Relaxed point defects in BiSbTe3 (R3m)

Each is one defect in a periodic cell, named by the atoms that it adds and removes. Nearby atoms may have rearranged, and its site needn't be the most stable one. Unless it was free, the lattice is the bulk crystal's, which may come from another functional.

Sn in place of one Sb atom (Bi19Sb18SnTe57, charge -1), relaxed in r2SCAN+rVV10:
95
Lattice="-4.3378 10.0178 -10.417 -15.1825 3.7567 0 -4.3378 12.5223 10.417" pbc="T T T"
Bi -4.337 10.009 -10.389
Te -17.352 12.514 -8.654
Te -13.014 12.514 -8.663
Te -8.687 12.522 -8.668
Te -4.336 7.444 -5.666
Te -6.565 11.303 -5.673
Te -17.296 15.059 -5.671
Te -8.666 7.522 -5.633
Te -15.193 11.279 -5.635
Te -10.857 11.276 -5.626
Te -13.004 15.032 -5.636
Te -8.68 15.034 -5.63
Te -19.518 18.77 -5.641
Sb -10.823 6.279 -3.97
Sb -6.465 6.285 -3.995
Sb -17.363 10.038 -3.99
Sb -13.011 10.034 -3.971
Sn -4.333 10.02 -3.993
Sb -8.645 10.052 -4
Sb -6.502 13.749 -4.004
Sb -15.195 13.802 -4.007
Sb -10.843 13.788 -3.976
Sb -17.341 17.501 -4.006
Sb -13.005 17.541 -3.981
Sb -8.659 17.534 -3.976
Te -13.014 5.003 -2.027
Te -8.685 5.002 -2.034
Te -4.336 5.008 -2.029
Te -15.18 8.761 -2.02
Te -10.852 8.764 -2.027
Te -6.517 8.759 -2.01
Te -17.341 12.518 -2.006
Te -13.012 12.524 -2.023
Te -8.675 12.52 -2.034
Te -19.52 16.292 -2.011
Te -15.18 16.278 -2.03
Te -10.843 16.28 -2.027
Te -6.505 16.278 -2.029
Te -17.348 20.037 -2.031
Te -13.011 20.034 -2.027
Te -8.675 20.037 -2.029
Bi -10.848 3.756 0.023
Bi -6.523 3.751 0.019
Bi -2.172 3.751 0.027
Bi -13.013 7.516 0.024
Bi -8.673 7.512 0.003
Bi -4.354 7.508 0.016
Bi -15.207 11.269 0.006
Bi -10.866 11.256 0.022
Bi -6.521 11.258 0.014
Bi -17.369 15.014 0.014
Bi -13.025 15.011 0.022
Bi -8.683 15.017 0.016
Bi -19.531 18.756 0
Bi -15.2 18.773 0.021
Bi -10.853 18.775 0.021
Bi -21.692 22.521 0.02
Bi -17.371 22.518 0.017
Bi -13.026 22.534 0.022
Te -15.181 6.254 1.765
Te -10.837 6.258 1.755
Te -6.515 6.252 1.76
Te -17.351 10.013 1.76
Te -13.009 10.012 1.764
Te -8.678 10.009 1.756
Te -4.339 10.014 1.757
Te -15.181 13.769 1.76
Te -10.842 13.768 1.758
Te -6.506 13.771 1.755
Te -17.354 17.528 1.759
Te -13.013 17.526 1.755
Te -8.679 17.514 1.752
Te -19.52 21.289 1.759
Te -15.187 21.283 1.759
Te -10.848 21.284 1.761
Te -10.835 8.773 4.786
Te -6.498 8.767 4.786
Te -17.346 12.52 4.786
Te -13.01 12.517 4.786
Te -8.673 12.527 4.784
Te -19.517 16.287 4.787
Te -15.177 16.283 4.788
Te -10.845 16.278 4.787
Te -6.502 16.281 4.794
Te -17.352 20.047 4.791
Sb -15.171 11.266 6.441
Sb -10.835 11.273 6.439
Sb -6.494 11.278 6.438
Sb -17.336 15.039 6.439
Sb -12.997 15.035 6.442
Sb -8.666 15.033 6.442
Sb -19.507 18.8 6.446
Te -15.186 13.77 8.386
Te -10.843 13.774 8.389
Te -6.506 13.772 8.39

One interstitial H atom (Bi10HSb10Te30, charge +1), loosely relaxed in r2SCAN+rVV10:
51
Lattice="10.8446 -3.7567 0 -4.3378 2.5045 -10.417 0 15.0267 0" pbc="T T T"
Bi 6.477 -1.217 -10.385
Bi -0.005 2.524 -10.36
Bi 4.314 2.494 -10.382
Bi 2.116 6.229 -10.377
Bi 6.47 6.222 -10.373
Bi -2.216 6.282 -10.405
Bi -0.012 9.997 -10.375
Bi 2.134 13.79 -10.367
Bi 4.322 10.095 -10.27
Te -2.218 16.232 -8.656
Te 2.127 1.27 -8.607
Te 6.47 1.28 -8.616
Te -0.07 5.035 -8.616
Te 4.278 5.004 -8.623
Te 2.13 8.743 -8.618
Te 6.484 8.744 -8.64
Te -2.217 8.772 -8.626
Te -0.04 12.511 -8.636
Te 4.299 12.582 -8.571
H -2.181 2.539 -7.007
Te 4.344 -0.015 -5.667
Te 2.175 3.728 -5.679
Te 4.319 7.539 -5.664
Te -2.166 11.287 -5.662
Te 2.187 11.269 -5.661
Te 0.01 14.995 -5.666
Te -2.138 3.755 -5.647
Te 6.501 3.812 -5.638
Te -0.026 7.571 -5.637
Te 6.512 11.246 -5.642
Sb 6.467 -1.272 -3.996
Sb 0.03 2.45 -3.977
Sb 4.339 2.52 -3.989
Sb 2.132 6.227 -4.026
Sb 6.446 6.345 -4.001
Sb 4.329 10.038 -3.957
Sb 8.669 10.022 -3.977
Sb 0.008 10.089 -4.002
Sb 2.16 13.783 -3.993
Sb 8.635 2.78 -3.876
Te -0.032 5.012 -2.052
Te 8.662 -2.502 -2.023
Te 2.156 1.254 -2.029
Te 6.486 1.258 -2.031
Te 4.309 5.017 -2.043
Te 8.649 5.055 -2.04
Te 2.143 8.741 -2.02
Te 6.497 8.775 -2.015
Te -0.017 12.531 -2.004
Te 4.328 12.532 -2.019
Bi 2.15 11.158 -0.051

One interstitial H atom (Bi10HSb10Te30, charge -1), loosely relaxed in r2SCAN+rVV10:
51
Lattice="10.8446 -3.7567 0 -4.3378 2.5045 -10.417 0 15.0267 0" pbc="T T T"
Bi -2.149 6.279 -10.416
Bi -4.301 10.049 -10.38
Bi 0.018 10.026 -10.407
Bi 4.383 10.022 -10.361
Bi 0.032 2.514 -10.345
Bi -4.264 2.552 -10.308
Bi -2.121 13.85 -10.167
Te 2.221 1.176 -8.682
Te 6.507 1.354 -8.619
Te 4.31 5.045 -8.647
Te 0.028 5.054 -8.635
Te -2.164 8.783 -8.639
Te 2.17 8.781 -8.634
Te 0.081 12.503 -8.604
Te 4.354 12.532 -8.632
Te 6.501 8.799 -8.53
Te -2.142 16.495 -8.449
Te 2.264 3.238 -5.957
Te -2.093 3.75 -5.673
Te 6.55 3.735 -5.675
Te 4.387 7.479 -5.708
Te -2.093 11.233 -5.65
Te 4.46 -0.129 -5.643
Te 0.037 7.592 -5.626
Te 6.572 11.221 -5.635
Te 2.228 11.256 -5.632
Te 0.04 14.968 -5.625
Sb 2.18 6.116 -4.255
Sb 4.333 2.446 -4.105
Sb 0.101 2.474 -4.078
Sb 8.712 2.503 -3.985
Sb 6.519 6.243 -3.987
Sb 4.384 10.019 -3.992
Sb 8.744 10.003 -3.95
Sb 6.574 -1.291 -3.942
Sb 0.03 10.078 -3.924
Sb 2.242 13.756 -3.94
H 2.295 7.45 -3.096
Te 4.322 5.012 -2.1
Te 8.767 -2.516 -2.028
Te 2.221 1.259 -2.016
Te 6.539 1.252 -2.024
Te 8.704 5.018 -2.043
Te 0.074 5.065 -2.042
Te 6.542 8.713 -2.039
Te 4.382 12.53 -2.034
Te 0.056 12.591 -1.964
Te 2.174 9.118 -1.746
Bi 8.724 0.041 -0.042
Bi 6.512 3.762 -0.01
Bi 6.579 11.263 -0.038

One interstitial H atom (Bi10HSb10Te30, atomic moments summing to 0.6 μB), loosely relaxed in r2SCAN+rVV10:
51
Lattice="10.8446 -3.7567 0 -4.3378 2.5045 -10.417 0 15.0267 0" pbc="T T T"
Bi 0.04 2.532 -10.355
Bi -2.14 6.27 -10.411
Bi -4.303 10.025 -10.399
Bi 0.029 10.007 -10.399
Bi 4.385 10.02 -10.369
Bi 2.23 13.768 -10.401
Bi -4.284 2.544 -10.348
Bi -2.115 13.866 -10.167
Te 4.327 5.051 -8.655
Te 2.206 1.237 -8.625
Te 6.512 1.32 -8.625
Te 0.021 5.06 -8.638
Te -2.165 8.778 -8.643
Te 2.178 8.773 -8.642
Te 6.508 8.775 -8.568
Te 0.069 12.499 -8.602
Te 4.366 12.53 -8.622
Te -2.147 16.44 -8.497
Te 2.254 3.383 -5.91
Te 4.436 -0.089 -5.664
Te -2.101 3.742 -5.672
Te 6.564 3.742 -5.679
Te 4.375 7.5 -5.671
Te 0.054 7.545 -5.65
Te 6.579 11.231 -5.646
Te -2.105 11.251 -5.646
Te 2.237 11.268 -5.637
Te 0.055 14.963 -5.642
Sb 2.194 6.082 -4.253
Sb 4.38 2.442 -4.074
Sb 0.064 2.457 -4.056
Sb 6.565 -1.277 -3.968
Sb 8.724 2.506 -3.991
Sb 6.527 6.245 -3.984
Sb 4.397 10.046 -3.978
Sb 0.035 10.073 -3.962
Sb 8.737 10.002 -3.944
Sb 2.234 13.761 -3.949
H 2.232 7.437 -2.963
Te 0.059 5.032 -2.059
Te 4.332 5.014 -2.092
Te 8.747 -2.509 -2.026
Te 2.221 1.257 -2.022
Te 6.536 1.251 -2.04
Te 8.708 5.022 -2.047
Te 6.547 8.744 -2.022
Te 4.385 12.534 -2.012
Te 0.057 12.555 -1.991
Te 2.197 9.06 -1.836
Bi 8.723 0.029 -0.002
Bi 6.521 3.767 -0.018

One interstitial B atom (BBi10Sb10Te30, charge +3), relaxed in r2SCAN+rVV10:
51
Lattice="10.8446 -3.7567 0 -4.3378 2.5045 -10.417 0 15.0267 0" pbc="T T T"
Bi 6.497 -1.249 -10.402
Bi 6.514 6.122 -10.397
Bi -2.165 6.213 -10.369
Bi -2.048 13.876 -10.36
Bi 4.285 2.401 -10.293
Bi -0.041 2.532 -10.349
Bi 2.175 6.308 -10.309
Bi 0.03 9.983 -10.279
Bi 2.173 13.775 -10.337
Te 6.499 8.753 -8.735
Te 6.494 1.24 -8.611
Te 2.106 1.269 -8.571
Te -0.014 5.028 -8.595
Te 4.323 4.978 -8.648
Te -2.204 8.717 -8.608
Te 2.156 8.787 -8.574
Te -0.005 12.525 -8.585
Te 4.331 12.567 -8.606
Te -2.198 16.318 -8.597
B 6.552 8.744 -6.443
Te 6.566 10.975 -5.792
Te 4.368 0.023 -5.663
Te 2.151 3.724 -5.689
Te -2.18 3.772 -5.67
Te 6.506 3.785 -5.661
Te 0.038 7.478 -5.651
Te 4.647 7.678 -5.73
Te 8.436 7.65 -5.74
Te 0.004 14.958 -5.672
Te 2.215 11.261 -5.638
Sb -0.034 2.414 -4.063
Sb 8.657 2.575 -4.061
Sb 4.304 2.535 -4.013
Sb 4.347 10.137 -3.981
Sb 2.193 13.808 -3.989
Sb 6.51 -0.986 -3.904
Sb 2.009 6.063 -3.883
Sb 6.526 6.206 -3.887
Sb 0.203 9.882 -3.858
Sb 8.726 10.015 -3.887
Te 2.169 1.26 -2.054
Te 6.517 1.265 -2.071
Te -0.001 4.984 -2.08
Te 2.168 8.753 -2.119
Te 8.677 -2.489 -2.047
Te 4.321 5.017 -2.038
Te 8.686 5.008 -2.011
Te 6.48 8.77 -1.966
Te 0.007 12.496 -2.031
Te 4.341 12.545 -2.013
Bi 8.577 7.629 -0.038

One interstitial B atom (BBi10Sb10Te30, charge +1), relaxed in r2SCAN+rVV10:
51
Lattice="10.8446 -3.7567 0 -4.3378 2.5045 -10.417 0 15.0267 0" pbc="T T T"
Bi 6.492 -1.252 -10.375
Bi -2.052 13.875 -10.388
Bi 0 2.518 -10.34
Bi 4.291 2.515 -10.328
Bi -2.164 6.233 -10.325
Bi 2.182 6.233 -10.334
Bi -0.02 10.049 -10.343
Bi 2.198 13.795 -10.337
Te 6.475 8.768 -8.75
Te 2.141 1.265 -8.568
Te 6.466 1.26 -8.602
Te -0.019 5.034 -8.564
Te 4.345 5.041 -8.574
Te -2.185 8.757 -8.61
Te 2.098 8.794 -8.639
Te 4.328 12.499 -8.605
Te 0 12.573 -8.577
Te -2.187 16.314 -8.58
B 6.533 8.736 -6.457
Te 4.372 0 -5.654
Te -2.146 3.743 -5.689
Te 2.182 3.745 -5.663
Te 0.045 7.471 -5.666
Te 4.603 7.632 -5.726
Te 8.453 7.646 -5.721
Te 6.533 10.985 -5.733
Te 0.028 14.976 -5.656
Te 6.528 3.743 -5.641
Te 2.197 11.246 -5.645
Sb 6.544 -1.145 -4.033
Sb -0.002 2.444 -4.03
Sb 4.324 2.524 -3.973
Sb 8.679 2.514 -4.017
Sb 2.116 6.188 -3.97
Sb 0.096 9.954 -4.001
Sb 4.316 10.088 -3.953
Sb 2.183 13.792 -3.961
Sb 6.511 6.192 -3.911
Sb 8.701 10.038 -3.889
Te 2.095 8.759 -2.099
Te 8.684 -2.456 -1.994
Te 6.5 1.226 -2.044
Te 2.169 1.251 -2.033
Te 0.027 4.963 -2.04
Te 4.317 5.02 -2.03
Te 8.693 4.972 -2.03
Te 6.476 8.78 -1.987
Te 0.02 12.506 -2.013
Te 4.358 12.561 -1.98
Bi 0.016 7.392 -0.02
Bi 8.554 7.57 -0.05

One interstitial B atom (BBi10Sb10Te30, charge +2, atomic moments summing to 0.6 μB), loosely relaxed in r2SCAN+rVV10:
51
Lattice="10.8446 -3.7567 0 -4.3378 2.5045 -10.417 0 15.0267 0" pbc="T T T"
Bi 6.53 -1.255 -10.357
Bi 4.327 2.421 -10.378
Bi -2.176 6.253 -10.371
Bi -4.319 9.9 -10.393
Bi 0.006 2.565 -10.288
Bi 2.186 13.763 -10.312
Te 2.17 1.283 -8.583
Te 6.477 1.27 -8.614
Te -0.016 5.068 -8.598
Te 6.249 8.62 -8.557
Te -2.164 8.783 -8.639
Te -0.044 12.519 -8.646
Te 4.339 12.498 -8.631
Te -2.181 16.266 -8.599
Te 4.289 5.326 -8.482
Te 2.381 8.637 -8.549
B 4.302 7.572 -7.844
Te 4.366 -0.014 -5.673
Te -2.137 3.701 -5.721
Te 2.181 3.686 -5.697
Te 6.528 3.715 -5.684
Te -0.016 7.457 -5.703
Te -2.104 11.232 -5.678
Te 2.202 11.313 -5.661
Te 6.506 11.274 -5.663
Te 0.033 14.987 -5.701
Te 4.338 7.55 -5.562
Sb 6.572 -1.206 -4.058
Sb -0.028 10.06 -4.072
Sb 0.017 2.466 -4
Sb 4.361 2.496 -3.981
Sb 8.658 2.468 -4.039
Sb 2.02 6.138 -4.046
Sb 8.674 10.081 -4.004
Sb 4.313 10.179 -3.96
Sb 2.177 13.838 -4.008
Sb 6.646 6.153 -3.945
Te 0.001 4.978 -2.086
Te 8.688 4.989 -2.09
Te 8.679 -2.507 -2.01
Te 6.499 1.219 -2.042
Te 2.171 1.254 -2.018
Te 4.342 5.017 -2.047
Te 2.184 8.761 -1.957
Te 6.519 8.785 -2.032
Te 0.01 12.517 -2.029
Te 4.337 12.558 -1.982
Bi 6.456 3.739 -0.081
Bi 4.222 7.613 -0.125
Bi 8.661 7.575 -0.09
Bi 2.262 11.369 -0.082

One interstitial Mg atom (Bi19MgSb19Te57, charge +2), relaxed in r2SCAN+rVV10:
96
Lattice="-4.3378 10.0178 -10.417 -15.1825 3.7567 0 -4.3378 12.5223 10.417" pbc="T T T"
Bi -19.515 13.775 -10.342
Te -13.022 12.518 -8.655
Te -17.339 12.51 -8.633
Te -8.68 12.525 -8.628
Te -8.699 7.501 -5.653
Te -4.337 7.51 -5.656
Te -10.862 11.286 -5.654
Te -6.513 11.27 -5.669
Te -17.349 15.029 -5.664
Te -19.521 18.801 -5.661
Te -15.183 11.276 -5.634
Te -13.04 15.051 -5.638
Te -8.67 15.052 -5.634
Sb -6.51 6.241 -4.037
Sb -10.848 6.263 -3.969
Sb -12.997 10.031 -3.977
Sb -8.688 10.019 -4.031
Sb -4.334 10.017 -4.027
Sb -17.338 10.05 -3.982
Sb -15.203 13.779 -3.991
Sb -10.866 13.812 -4.023
Sb -6.5 13.781 -4.025
Sb -17.343 17.549 -4.039
Sb -13.068 17.547 -3.966
Sb -8.586 17.531 -3.928
Te -6.513 8.733 -2.084
Te -8.707 12.538 -2.083
Te -19.497 16.292 -2.067
Te -13.021 5.005 -2.02
Te -8.675 4.995 -2.032
Te -4.339 5.004 -2.03
Te -15.189 8.772 -2.029
Te -10.838 8.771 -2.039
Te -17.364 12.54 -2.029
Te -13.023 12.534 -2.031
Te -15.195 16.297 -2.034
Te -10.863 16.296 -2.028
Te -6.496 16.267 -2.029
Te -17.339 20.027 -2.03
Te -13.033 20.027 -1.997
Te -8.654 20.026 -1.979
Bi -6.528 11.262 -0.259
Bi -10.868 3.749 0.024
Bi -6.524 3.726 0.031
Bi -8.675 7.444 -0.029
Bi -13.016 7.514 0.016
Bi -4.389 7.459 -0.016
Bi -15.206 11.287 0.029
Bi -10.898 11.297 -0.026
Bi -13.029 15.028 0.025
Bi -8.767 15.025 -0.031
Bi -17.337 15.052 -0.008
Bi -19.479 18.763 0.009
Bi -17.342 22.538 0.038
Bi -2.174 3.772 0.085
Bi -15.193 18.771 0.081
Bi -10.859 18.776 0.07
Bi -21.68 22.509 0.074
Bi -13.027 22.542 0.072
Te -10.836 6.263 1.743
Te -13.013 10.031 1.741
Te -8.658 10.021 1.68
Te -4.366 10.013 1.68
Te -6.527 13.749 1.676
Te -6.515 6.239 1.753
Te -15.162 6.275 1.784
Te -17.37 10.041 1.763
Te -15.195 13.782 1.757
Te -10.863 13.773 1.752
Te -17.347 17.523 1.784
Te -13.019 17.514 1.794
Te -8.681 17.502 1.761
Te -19.504 21.257 1.765
Te -15.191 21.287 1.792
Te -10.844 21.291 1.792
Mg -6.507 11.266 3.246
Te -10.855 8.773 4.762
Te -17.331 12.516 4.799
Te -13.007 12.512 4.787
Te -15.182 16.267 4.803
Te -10.834 16.261 4.781
Te -6.503 16.306 4.797
Te -17.368 20.042 4.804
Te -6.493 8.789 4.864
Te -8.646 12.526 4.858
Te -19.541 16.275 4.856
Sb -15.17 11.274 6.439
Sb -12.996 15.01 6.438
Sb -10.871 11.251 6.471
Sb -17.296 15.001 6.482
Sb -8.63 15.089 6.475
Sb -19.523 18.86 6.489
Sb -6.491 11.283 6.697
Te -15.183 13.768 8.39
Te -10.837 13.759 8.391
Te -6.508 13.8 8.439

One interstitial O atom (Bi10OSb10Te30, charge -2), loosely relaxed in r2SCAN+rVV10:
51
Lattice="10.8446 -3.7567 0 -4.3378 2.5045 -10.417 0 15.0267 0" pbc="T T T"
Bi 6.487 -1.244 -10.389
Bi 4.315 2.443 -10.384
Bi 0.009 2.469 -10.407
Bi -2.129 6.275 -10.409
Bi 2.189 6.288 -10.311
Bi -0.018 10.021 -10.302
Bi 4.363 10.025 -10.332
Bi 2.122 13.787 -10.325
Te -2.18 16.271 -8.668
Te 6.494 1.236 -8.643
Te 2.148 1.313 -8.57
Te -0.018 5.009 -8.611
Te 4.358 4.977 -8.647
Te -2.203 8.731 -8.607
Te 6.54 8.747 -8.596
Te 2.155 8.818 -8.564
Te -0.04 12.598 -8.573
Te 4.309 12.551 -8.58
Te 4.099 7.322 -5.858
Te -1.884 11.037 -5.798
Te 6.516 11.579 -5.769
Te 0.03 15 -5.653
Te 4.351 0.07 -5.595
Te 2.168 3.713 -5.615
Te -2.158 3.775 -5.612
Te 6.522 3.754 -5.606
Te 0.027 7.454 -5.62
Te 2.205 11.254 -5.643
O 6.519 8.744 -4.844
Sb 6.488 6.652 -4.291
Sb 4.669 9.808 -4.309
Sb 8.317 9.765 -4.268
Sb -0.048 2.414 -3.974
Sb 2.135 13.764 -3.999
Sb 6.5 -1.132 -3.91
Sb 4.347 2.58 -3.943
Sb 8.653 2.582 -3.944
Sb 2.113 6.181 -3.917
Sb 0.151 9.981 -3.943
Te 8.645 -2.529 -2.028
Te 2.157 1.238 -2.006
Te 6.509 1.323 -1.967
Te -0.015 4.972 -2.006
Te 8.684 5.047 -1.984
Te 4.373 5.064 -1.961
Te 2.253 8.727 -2.008
Te -0.011 12.507 -2.034
Te 4.356 12.504 -2.014
Te 6.531 8.816 -1.765
Bi 0.005 7.536 -0.048
Bi 2.138 11.263 -0.028

One interstitial O atom (Bi19OSb19Te57), loosely relaxed in r2SCAN+rVV10:
96
Lattice="-4.3378 10.0178 -10.417 -15.1825 3.7567 0 -4.3378 12.5223 10.417" pbc="T T T"
Te -17.356 12.506 -8.665
Te -13.025 12.505 -8.675
Te -8.68 12.486 -8.675
Te -8.735 15.044 -5.669
Te -8.668 7.518 -5.611
Te -4.333 7.52 -5.619
Te -15.177 11.271 -5.593
Te -10.837 11.253 -5.622
Te -6.523 11.267 -5.643
Te -17.316 14.994 -5.627
Te -13.082 15.009 -5.616
Te -19.483 18.782 -5.637
Sb -10.824 6.254 -3.974
Sb -6.488 6.294 -3.967
Sb -12.973 10.024 -3.974
Sb -4.338 10.046 -3.986
Sb -10.863 13.782 -4.038
Sb -6.526 13.799 -4.037
Sb -17.293 17.528 -4.044
Sb -12.98 17.546 -4.001
Sb -17.334 10.037 -3.948
Sb -8.617 10.008 -3.91
Sb -15.191 13.746 -3.897
Sb -8.718 17.519 -3.934
Te -19.549 16.378 -2.155
Te -8.709 12.556 -2.079
Te -17.348 20.03 -2.063
Te -13.023 4.987 -2.047
Te -8.679 4.998 -2.033
Te -4.339 5.05 -1.983
Te -10.819 8.748 -2.015
Te -15.183 8.759 -2.027
Te -6.464 8.768 -2.007
Te -17.414 12.499 -1.991
Te -12.99 12.487 -1.984
Te -10.889 16.249 -2.02
Te -15.21 16.259 -1.972
Te -6.522 16.27 -2.042
Te -13.038 20.023 -2.031
Te -8.701 20.023 -2.034
Bi -6.471 11.365 -0.152
Bi -17.457 15.117 -0.151
Bi -6.508 3.726 -0.002
Bi -2.176 3.699 -0.023
Bi -10.852 3.75 0.01
Bi -13.021 7.496 0.017
Bi -8.639 7.519 0.021
Bi -15.189 11.308 0.005
Bi -8.699 15.035 0.025
Bi -19.549 18.82 0.041
Bi -10.873 18.761 -0.017
Bi -21.725 22.535 -0.002
Bi -17.373 22.541 0.006
Bi -13.025 22.51 0.011
Bi -8.687 22.511 0.021
Bi -10.802 11.23 0.062
Bi -13.012 14.981 0.072
Bi -15.169 18.77 0.09
Bi -4.257 7.493 0.391
O -4.468 10.84 0.685
Te -15.18 6.23 1.745
Te -10.834 6.261 1.74
Te -13.018 10.011 1.741
Te -8.539 10.013 1.737
Te -15.265 13.82 1.685
Te -6.526 13.798 1.732
Te -17.382 17.523 1.747
Te -8.703 17.536 1.749
Te -10.853 21.26 1.744
Te -6.54 6.171 1.815
Te -17.258 9.867 1.819
Te -10.818 13.741 1.792
Te -13.016 17.522 1.788
Te -19.536 21.305 1.758
Te -15.191 21.3 1.768
Te -3.943 9.744 2.341
Te -6.531 8.725 4.745
Te -10.815 8.778 4.744
Te -17.413 12.445 4.833
Te -13.009 12.521 4.795
Te -8.661 12.555 4.783
Te -19.542 16.295 4.768
Te -15.203 16.266 4.781
Te -10.844 16.303 4.818
Te -6.512 16.307 4.817
Te -17.348 20.037 4.791
Sb -10.8 11.295 6.401
Sb -6.506 11.288 6.403
Sb -17.368 15.027 6.403
Sb -15.068 11.219 6.515
Sb -13.003 15.037 6.452
Sb -8.654 15.105 6.497
Sb -19.498 18.823 6.455
Te -6.509 13.731 8.361
Te -15.196 13.762 8.381
Te -10.851 13.762 8.379

One interstitial C atom (Bi10CSb10Te30, charge +2, atomic moments summing to 1.2 μB), relaxed in r2SCAN+rVV10:
51
Lattice="10.8446 -3.7567 0 -4.3378 2.5045 -10.417 0 15.0267 0" pbc="T T T"
Bi 6.509 6.244 -10.398
Bi 2.202 6.303 -10.378
Bi 4.272 10.084 -10.411
Bi 6.517 -1.249 -10.323
Bi 0.008 2.58 -10.336
Bi 4.34 2.597 -10.291
Bi -2.21 6.205 -10.316
Bi -0.037 9.966 -10.334
Te 2.145 1.281 -8.609
Te 6.464 1.28 -8.568
Te -0.008 5.07 -8.579
Te 4.333 5.106 -8.571
Te -2.214 8.726 -8.629
Te 2.171 8.82 -8.619
Te 4.278 12.56 -8.64
Te -2.167 16.297 -8.641
Te 6.739 8.768 -8.514
Te -0.335 12.494 -8.449
C -2.218 12.091 -7.596
Te 4.348 0.001 -5.682
Te 2.197 3.721 -5.705
Te -2.145 3.797 -5.667
Te 0.028 7.519 -5.671
Te 4.329 7.508 -5.674
Te 6.532 11.322 -5.654
Te 6.494 3.758 -5.642
Te -2.137 11.311 -5.643
Te 2.255 11.27 -5.64
Te -0.024 15.075 -5.638
Sb 2.162 6.261 -4.066
Sb 6.52 -1.148 -4.034
Sb 4.348 2.481 -3.969
Sb 0.061 2.599 -4.039
Sb 8.677 2.569 -3.953
Sb 4.378 10.039 -3.958
Sb 8.639 10.16 -3.979
Sb 2.159 13.815 -3.996
Sb 6.351 6.193 -3.945
Sb 0.209 9.964 -3.941
Te 2.195 8.777 -2.075
Te 8.677 -2.429 -1.963
Te 2.155 1.269 -2.038
Te 6.507 1.286 -2.021
Te -0.012 5.024 -2.004
Te 4.335 5.023 -2.044
Te 8.678 5.043 -2.031
Te 6.493 8.78 -1.963
Te -0.009 12.567 -2.032
Te 4.356 12.579 -2.036
Bi 2.156 11.41 -0.148
Bi 6.635 11.434 -0.126

One interstitial C atom (Bi10CSb10Te30, charge +4), relaxed in r2SCAN+rVV10:
51
Lattice="10.8446 -3.7567 0 -4.3378 2.5045 -10.417 0 15.0267 0" pbc="T T T"
Bi 6.509 -1.254 -10.303
Bi -0.031 2.547 -10.254
Bi -2.193 6.219 -10.345
Bi 2.151 6.285 -10.301
Bi 0.065 9.996 -10.314
Bi 2.178 13.711 -10.347
Bi -2.099 13.82 -10.305
Bi 4.281 2.467 -10.169
Te 6.468 8.718 -8.897
Te -0.049 5.061 -8.553
Te 4.323 5.074 -8.594
Te -2.222 8.77 -8.641
Te 2.192 8.766 -8.604
Te -0.016 12.476 -8.571
Te 4.348 12.48 -8.624
Te 2.11 1.235 -8.527
Te 6.496 1.262 -8.549
Te -2.199 16.272 -8.535
Te 4.377 -0.011 -5.656
Te -2.181 3.708 -5.711
Te 2.17 3.666 -5.746
Te 6.486 3.732 -5.688
Te 0.039 7.478 -5.72
Te 4.752 7.828 -5.733
Te 6.569 10.925 -5.657
Te 8.348 7.792 -5.625
C 6.554 8.837 -5.556
Te 2.176 11.297 -5.63
Te -0.006 14.954 -5.634
Sb -0.001 2.452 -4.076
Sb 8.679 2.479 -4.139
Sb 4.28 2.481 -3.991
Sb 2.029 6.031 -3.977
Sb 2.196 13.843 -3.983
Sb 6.51 6.012 -3.861
Sb 0.178 9.865 -3.946
Sb 6.482 -1.024 -3.848
Sb 4.23 10.249 -3.845
Sb 8.86 10.138 -3.678
Te 0.046 4.98 -2.192
Te 2.133 8.761 -2.164
Te 6.537 1.242 -2.075
Te 4.311 4.996 -2.057
Te 8.631 4.957 -2.082
Te 8.738 -2.415 -1.97
Te 2.188 1.266 -2.043
Te 6.428 8.807 -2.01
Te 0.048 12.53 -2.016
Te 4.341 12.593 -2.001
Bi 8.64 7.545 -0.119
Bi 0.013 7.431 -0.015

One interstitial C atom (Bi10CSb10Te30), loosely relaxed in r2SCAN+rVV10:
51
Lattice="10.8446 -3.7567 0 -4.3378 2.5045 -10.417 0 15.0267 0" pbc="T T T"
Bi -2.16 6.192 -10.382
Bi 2.179 6.207 -10.379
Bi 4.352 9.973 -10.379
Bi -2.089 13.794 -10.362
Bi 2.083 13.781 -10.366
Bi 4.297 2.49 -10.277
Bi 6.473 13.761 -10.338
Bi 0.035 9.989 -10.167
Te -0.034 4.958 -8.665
Te 6.5 8.749 -8.69
Te 2.076 1.278 -8.595
Te 6.458 1.253 -8.588
Te 4.311 5.035 -8.617
Te -2.242 8.73 -8.596
Te 2.187 8.697 -8.564
Te 4.244 12.55 -8.611
Te -2.134 16.325 -8.628
Te 0.021 12.515 -8.498
Te 6.358 11.362 -6.367
Te 4.284 -0.016 -5.684
Te 2.141 3.701 -5.654
Te -2.16 3.785 -5.692
Te 4.324 7.342 -5.71
Te 8.166 7.997 -5.671
Te 2.087 11.229 -5.67
Te 6.516 3.751 -5.647
Te 0.028 7.511 -5.612
Te -0.115 14.975 -5.567
C 7.077 9.794 -5.026
Sb 4.965 9.78 -4.301
Sb 6.473 -1.237 -4.191
Sb -0.044 2.46 -4.014
Sb 6.46 6.171 -3.967
Sb 2.133 13.649 -4.012
Sb 4.308 2.478 -3.938
Sb 8.685 2.514 -3.95
Sb 2.114 6.154 -3.929
Sb 0.293 9.921 -3.87
Sb 8.734 10.022 -3.6
Te 6.502 1.177 -2.127
Te 2.232 8.754 -2.064
Te 4.339 12.47 -2.065
Te 8.617 -2.422 -1.951
Te 2.128 1.25 -2.049
Te -0.035 5.003 -2.036
Te 4.275 4.999 -1.997
Te 8.648 4.984 -1.999
Te 0.162 12.429 -1.854
Te 6.465 8.68 -1.838
Bi 4.324 -0.081 -0.082
Bi 0.049 7.491 -0.043
